Relaxed surfaces of Ba2LaCu3O7 (Pmmm)

Miller indices refer to the conventional cell with roughly a = 3.9 Å, b = 4.0 Å, c = 11.9 Å. A slab's termination, or an adsorbate's site, needn't be the most stable one. Unless it was free, the lattice is the bulk crystal's, which may come from another functional.

A (001) slab (4 Ba, 6 Cu, 2 La and 14 O atoms), relaxed in r2SCAN with the first 10 atoms held:
26
Lattice="5.5154 0 0 -0.0348 5.5153 0 0 0 25.6397" pbc="T T F"
O 1.37 1.379 11.32
O 4.128 1.379 11.332
O 1.353 4.136 11.332
O 4.11 4.136 11.32
Cu 2.758 0 11.59
Cu -0.017 2.758 11.59
Ba 0 0 13.531
Ba 2.74 2.758 13.531
O 2.758 0 13.793
O -0.017 2.758 13.793
Cu 2.758 0 7.899
Cu -0.017 2.758 7.899
O 1.37 1.379 8.194
O 4.128 1.379 8.207
O 1.353 4.136 8.207
O 4.11 4.136 8.194
La 0 0 9.643
La 2.74 2.758 9.643
Cu 2.758 0 15.647
Cu -0.017 2.758 15.647
O 1.37 1.379 15.693
O 4.11 4.136 15.693
Ba 0 0 17.548
Ba 2.74 2.758 17.548
O 2.758 0 17.558
O -0.017 2.758 17.558

A (001) slab (4 Ba, 6 Cu, 2 La and 14 O atoms), relaxed in r2SCAN with the first 14 atoms held:
26
Lattice="5.5154 0 0 -0.0348 5.5153 0 0 0 25.6397" pbc="T T F"
Cu 2.758 0 6.649
Cu -0.017 2.758 6.649
O 1.37 1.379 6.943
O 4.11 4.136 6.943
O 4.128 1.379 6.957
O 1.353 4.136 6.957
La 0 0 8.393
La 2.74 2.758 8.393
O 1.37 1.379 10.07
O 4.128 1.379 10.082
O 1.353 4.136 10.082
O 4.11 4.136 10.07
Cu 2.758 0 10.34
Cu -0.017 2.758 10.34
Ba 0 0 12.182
Ba 2.74 2.758 12.182
O 2.758 0 12.56
O -0.017 2.758 12.56
Cu 2.758 0 14.393
O 1.37 1.379 14.44
Cu -0.017 2.758 14.393
O 4.11 4.136 14.44
Ba 0 0 16.276
O 2.758 0 16.298
O -0.017 2.758 16.298
Ba 2.74 2.758 16.276

A (001) slab (4 Ba, 6 Cu, 2 La and 14 O atoms), relaxed in r2SCAN with the first 12 atoms held:
26
Lattice="5.5154 0 0 -0.0348 5.5153 0 0 0 25.6397" pbc="T T F"
Ba 0 0 6.842
O 2.758 0 6.831
O -0.017 2.758 6.831
Ba 2.74 2.758 6.842
Cu 2.758 0 8.743
O 1.37 1.379 8.697
Cu -0.017 2.758 8.743
O 4.11 4.136 8.697
O 2.758 0 10.597
O -0.017 2.758 10.597
Ba 0 0 10.859
Ba 2.74 2.758 10.859
Cu 2.758 0 12.765
Cu -0.017 2.758 12.765
O 1.37 1.379 12.999
O 4.128 1.379 12.977
O 1.353 4.136 12.977
O 4.11 4.136 12.999
La 0 0 14.688
La 2.74 2.758 14.688
O 1.37 1.379 16.132
O 4.128 1.379 16.115
O 1.353 4.136 16.115
O 4.11 4.136 16.132
Cu 2.758 0 16.422
Cu -0.017 2.758 16.422

A (001) slab with H added as an adsorbate (8 Ba, 12 Cu, 1 H, 4 La and 28 O atoms), relaxed in r2SCAN with the first 24 atoms held:
53
Lattice="5.4806 5.5153 0 -5.5502 5.5153 0 0 0 25.6397" pbc="T T F"
Ba 0 0 6.842
Ba -2.775 2.758 6.842
O -0.017 2.758 6.831
Ba 2.74 2.758 6.842
O -2.793 5.515 6.831
Ba -0.035 5.515 6.842
O 2.723 5.515 6.831
O -0.052 8.273 6.831
O 1.37 1.379 8.697
Cu -0.017 2.758 8.743
O -1.405 4.136 8.697
O 4.11 4.136 8.697
Cu -2.793 5.515 8.743
Cu 2.723 5.515 8.743
O 1.335 6.894 8.697
Cu -0.052 8.273 8.743
O -0.017 2.758 10.597
O -2.793 5.515 10.597
O 2.723 5.515 10.597
O -0.052 8.273 10.597
Ba 0 0 10.859
Ba -2.775 2.758 10.859
Ba 2.74 2.758 10.859
Ba -0.035 5.515 10.859
Cu -0.012 2.757 12.788
Cu -2.793 5.521 12.788
Cu 2.726 5.507 12.773
Cu -0.061 8.276 12.773
O 1.371 1.379 13.005
O 1.348 4.142 12.981
O 4.117 4.143 12.997
O -1.417 6.889 12.981
O 4.085 6.9 12.981
O 1.325 9.643 12.98
O -1.4 4.141 13.101
O 1.322 6.88 13.059
La 2.678 8.245 14.613
La 0.004 0.004 14.675
La 2.756 2.773 14.657
La -0.019 5.531 14.678
O -1.395 1.419 16.114
O 1.383 1.391 16.117
O -4.122 4.129 16.114
O 4.121 4.148 16.115
O 1.347 4.16 16.088
O -1.399 6.889 16.088
O 1.349 6.907 16.116
Cu 2.734 5.525 16.381
Cu -0.043 8.284 16.381
Cu 0.067 2.716 16.462
Cu -2.834 5.599 16.462
O -1.457 4.085 16.598
H -2.035 3.505 17.117

A (001) slab with H added as an adsorbate (8 Ba, 12 Cu, 1 H, 4 La and 28 O atoms), relaxed in r2SCAN with the first 24 atoms held:
53
Lattice="5.4806 5.5153 0 -5.5502 5.5153 0 0 0 25.6397" pbc="T T F"
Ba 0 0 6.842
Ba -2.775 2.758 6.842
O -0.017 2.758 6.831
Ba 2.74 2.758 6.842
O -2.793 5.515 6.831
Ba -0.035 5.515 6.842
O 2.723 5.515 6.831
O -0.052 8.273 6.831
O 1.37 1.379 8.697
Cu -0.017 2.758 8.743
O -1.405 4.136 8.697
O 4.11 4.136 8.697
Cu -2.793 5.515 8.743
Cu 2.723 5.515 8.743
O 1.335 6.894 8.697
Cu -0.052 8.273 8.743
O -0.017 2.758 10.597
O -2.793 5.515 10.597
O 2.723 5.515 10.597
O -0.052 8.273 10.597
Ba 0 0 10.859
Ba -2.775 2.758 10.859
Ba 2.74 2.758 10.859
Ba -0.035 5.515 10.859
Cu -0.016 2.757 12.79
Cu -2.794 5.517 12.791
Cu 2.723 5.515 12.767
Cu -0.053 8.274 12.767
O -1.376 1.367 12.974
O -4.176 4.149 12.974
O -1.405 4.137 12.988
O 1.365 4.125 12.974
O -1.435 6.907 12.974
O 1.335 6.894 12.974
O 1.37 1.379 13.127
O 4.11 4.137 13.071
La -0.024 5.525 14.635
La 2.695 8.262 14.635
La 2.762 2.781 14.679
La 5.457 5.493 14.679
O -1.38 1.379 16.086
O -4.163 4.145 16.087
O -1.404 4.136 16.079
O 1.353 4.129 16.086
O 4.11 4.137 16.135
O -1.431 6.895 16.087
O 1.335 6.894 16.101
Cu -0.089 2.829 16.398
Cu -2.719 5.443 16.399
Cu 2.713 5.525 16.376
Cu -0.043 8.264 16.377
O 1.368 1.381 16.515
H -4.179 6.893 17.48

A (001) slab with CH3 added as an adsorbate (8 Ba, 1 C, 12 Cu, 3 H, 4 La and 28 O atoms), relaxed in r2SCAN with the first 24 atoms held:
56
Lattice="5.4806 5.5153 0 -5.5502 5.5153 0 0 0 25.6397" pbc="T T F"
Ba 0 0 6.842
Ba -2.775 2.758 6.842
O -0.017 2.758 6.831
Ba 2.74 2.758 6.842
O -2.793 5.515 6.831
Ba -0.035 5.515 6.842
O 2.723 5.515 6.831
O -0.052 8.273 6.831
O 1.37 1.379 8.697
Cu -0.017 2.758 8.743
O -1.405 4.136 8.697
O 4.11 4.136 8.697
Cu -2.793 5.515 8.743
Cu 2.723 5.515 8.743
O 1.335 6.894 8.697
Cu -0.052 8.273 8.743
O -0.017 2.758 10.597
O -2.793 5.515 10.597
O 2.723 5.515 10.597
O -0.052 8.273 10.597
Ba 0 0 10.859
Ba -2.775 2.758 10.859
Ba 2.74 2.758 10.859
Ba -0.035 5.515 10.859
Cu -0.02 2.759 12.788
Cu -2.791 5.513 12.788
Cu 2.722 5.517 12.769
Cu -0.051 8.272 12.77
O 1.37 1.379 12.985
O 1.343 4.147 12.973
O 4.111 4.137 12.976
O -1.411 6.885 12.974
O 4.081 6.905 12.973
O 1.329 9.639 12.973
O -1.404 4.137 13.125
O 1.334 6.893 13.08
La 2.753 2.77 14.635
La 5.469 5.504 14.636
La -0.014 5.536 14.681
La 2.685 8.253 14.687
O -1.386 1.386 16.085
O 1.372 1.381 16.073
O -4.156 4.138 16.086
O 1.34 4.141 16.086
O 4.109 4.135 16.103
O -1.418 6.882 16.087
O 1.335 6.894 16.143
Cu 0.055 2.692 16.38
Cu 2.732 5.507 16.377
Cu -2.859 5.587 16.38
Cu -0.061 8.282 16.377
O -1.426 4.118 16.588
C -1.425 4.126 18.024
H -1.117 3.149 18.416
H -2.439 4.298 18.405
H -0.751 4.899 18.398

A (001) slab (8 Ba, 12 Cu, 4 La and 28 O atoms, net moment 0.3 μB), relaxed in r2SCAN with the first 24 atoms held:
52
Lattice="5.4806 5.5153 0 -5.5502 5.5153 0 0 0 25.6397" pbc="T T F"
Ba 0 0 6.842
Ba -2.775 2.758 6.842
O -0.017 2.758 6.831
Ba 2.74 2.758 6.842
O -2.793 5.515 6.831
Ba -0.035 5.515 6.842
O 2.723 5.515 6.831
O -0.052 8.273 6.831
O 1.37 1.379 8.697
Cu -0.017 2.758 8.743
O -1.405 4.136 8.697
O 4.11 4.136 8.697
Cu -2.793 5.515 8.743
Cu 2.723 5.515 8.743
O 1.335 6.894 8.697
Cu -0.052 8.273 8.743
O -0.017 2.758 10.597
O -2.793 5.515 10.597
O 2.723 5.515 10.597
O -0.052 8.273 10.597
Ba 0 0 10.859
Ba -2.775 2.758 10.859
Ba 2.74 2.758 10.859
Ba -0.035 5.515 10.859
Cu -0.018 2.757 12.765
Cu -2.793 5.514 12.767
Cu 2.722 5.516 12.766
Cu -0.052 8.272 12.764
O 1.37 1.378 12.997
O -4.163 4.136 12.981
O -1.405 4.136 13
O 1.352 4.136 12.982
O 4.11 4.136 13.002
O -1.424 6.894 12.982
O 1.334 6.893 13
O 4.092 6.894 12.981
La 2.739 2.758 14.681
La -0.033 5.517 14.677
La 5.479 5.515 14.682
La 2.703 8.27 14.677
O -4.16 4.137 16.115
O -1.411 4.141 16.128
O 1.352 4.139 16.114
O 4.106 4.138 16.134
O -4.176 6.889 16.131
O -1.426 6.889 16.113
O 1.336 6.89 16.126
O 4.088 6.892 16.114
Cu -0.02 2.758 16.428
Cu -2.792 5.513 16.411
Cu 2.722 5.514 16.418
Cu -0.054 8.273 16.429
